Relaxed structures: R-3c Al2O3(0001) on P4/nmm LaOF(101)

3 cells of Al2O3(0001) on 2 of LaOF(101), with [1-100] along [010]; the film is strained by −0.7% and −1.3% in the plane and +0.6% along its normal. The learned potential PET-MAD placed the film on the substrate, for up to three pairs of terminations. DFT then relaxed up to 6 Å on each side of the interface, with the rest of the substrate held and the rest of the film rigid, and the same atoms of each slab alone.

The strained slab of R-3c Al2O3(0001) alone (48 Al and 72 O atoms), relaxed in r2SCAN+rVV10:
120
Lattice="-8.1174 0 0 -4.0587 -7.0767 0 0 0 28.8" pbc="T T F"
Al -7.888 -6.031 6.611
Al -3.829 -3.672 6.611
Al -7.888 -1.313 6.612
O -3.791 -5.342 6.794
O -9.348 -5.221 6.796
O -6.467 -5.154 6.793
O -7.849 -2.983 6.794
O -5.289 -2.862 6.796
O -2.408 -2.795 6.793
O -3.791 -0.625 6.794
O -1.23 -0.503 6.796
O -6.467 -0.436 6.793
Al -5.184 -6.027 7.691
Al -9.242 -3.668 7.691
Al -5.184 -1.309 7.691
Al -10.593 -6.026 7.949
Al -6.534 -3.667 7.949
Al -2.475 -1.309 7.949
O -9.241 -6.915 8.956
O -6.447 -6.759 8.955
O -3.916 -6.758 8.959
O -5.183 -4.556 8.956
O -10.506 -4.4 8.956
O -7.975 -4.399 8.959
O -9.241 -2.197 8.955
O -6.447 -2.041 8.955
O -3.916 -2.04 8.959
Al -7.89 -6.024 9.84
Al -3.831 -3.665 9.84
Al -7.89 -1.306 9.84
Al -5.178 -6.026 10.287
Al -9.237 -3.667 10.287
Al -5.178 -1.308 10.287
O -9.133 -5.301 11.143
O -6.641 -5.3 11.144
O -3.827 -5.112 11.145
O -5.074 -2.942 11.143
O -2.582 -2.942 11.144
O -7.885 -2.753 11.145
O -6.641 -0.583 11.144
O -1.016 -0.583 11.143
O -3.827 -0.394 11.145
Al -10.594 -6.026 11.995
Al -6.535 -3.667 11.995
Al -2.477 -1.308 11.995
Al -7.883 -6.023 12.464
Al -3.825 -3.664 12.464
Al -7.883 -1.306 12.464
O -6.533 -6.937 13.315
O -11.838 -6.748 13.313
O -9.345 -6.747 13.316
O -10.592 -4.578 13.315
O -7.779 -4.389 13.313
O -5.286 -4.388 13.316
O -6.533 -2.219 13.315
O -3.721 -2.03 13.313
O -1.228 -2.029 13.316
Al -5.182 -6.022 14.165
Al -9.241 -3.663 14.165
Al -5.182 -1.304 14.165
Al -10.589 -6.025 14.636
Al -6.531 -3.666 14.636
Al -2.472 -1.307 14.636
O -6.427 -5.301 15.485
O -3.935 -5.3 15.486
O -9.238 -5.112 15.486
O -7.994 -2.942 15.486
O -2.369 -2.942 15.485
O -5.18 -2.753 15.486
O -6.427 -0.583 15.485
O -3.935 -0.583 15.486
O -1.121 -0.394 15.486
Al -7.888 -6.026 16.336
Al -3.829 -3.667 16.336
Al -7.888 -1.308 16.336
Al -5.177 -6.023 16.806
Al -9.236 -3.664 16.806
Al -5.177 -1.306 16.806
O -11.945 -6.937 17.656
O -9.132 -6.748 17.655
O -6.639 -6.747 17.658
O -7.886 -4.578 17.656
O -5.074 -4.389 17.655
O -2.58 -4.388 17.658
O -3.827 -2.219 17.656
O -9.132 -2.03 17.655
O -6.639 -2.029 17.658
Al -10.594 -6.022 18.511
Al -6.535 -3.663 18.511
Al -2.476 -1.304 18.511
Al -7.882 -6.024 18.961
Al -3.824 -3.665 18.961
Al -7.882 -1.307 18.961
O -9.325 -5.289 19.842
O -3.739 -5.29 19.839
O -6.531 -5.135 19.843
O -7.798 -2.931 19.839
O -5.267 -2.93 19.842
O -2.473 -2.776 19.843
O -3.739 -0.573 19.839
O -1.208 -0.571 19.842
O -6.531 -0.417 19.843
Al -5.18 -6.023 20.846
Al -9.238 -3.664 20.846
Al -5.18 -1.305 20.846
Al -10.589 -6.022 21.103
Al -6.53 -3.663 21.103
Al -2.471 -1.304 21.103
O -9.304 -6.895 22.003
O -6.423 -6.827 22.001
O -3.865 -6.708 22.003
O -10.482 -4.468 22.001
O -5.245 -4.536 22.003
O -7.924 -4.349 22.003
O -9.304 -2.178 22.003
O -6.423 -2.109 22.001
O -3.865 -1.99 22.003
Al -7.883 -6.019 22.215
Al -3.825 -3.66 22.215
Al -7.883 -1.301 22.215
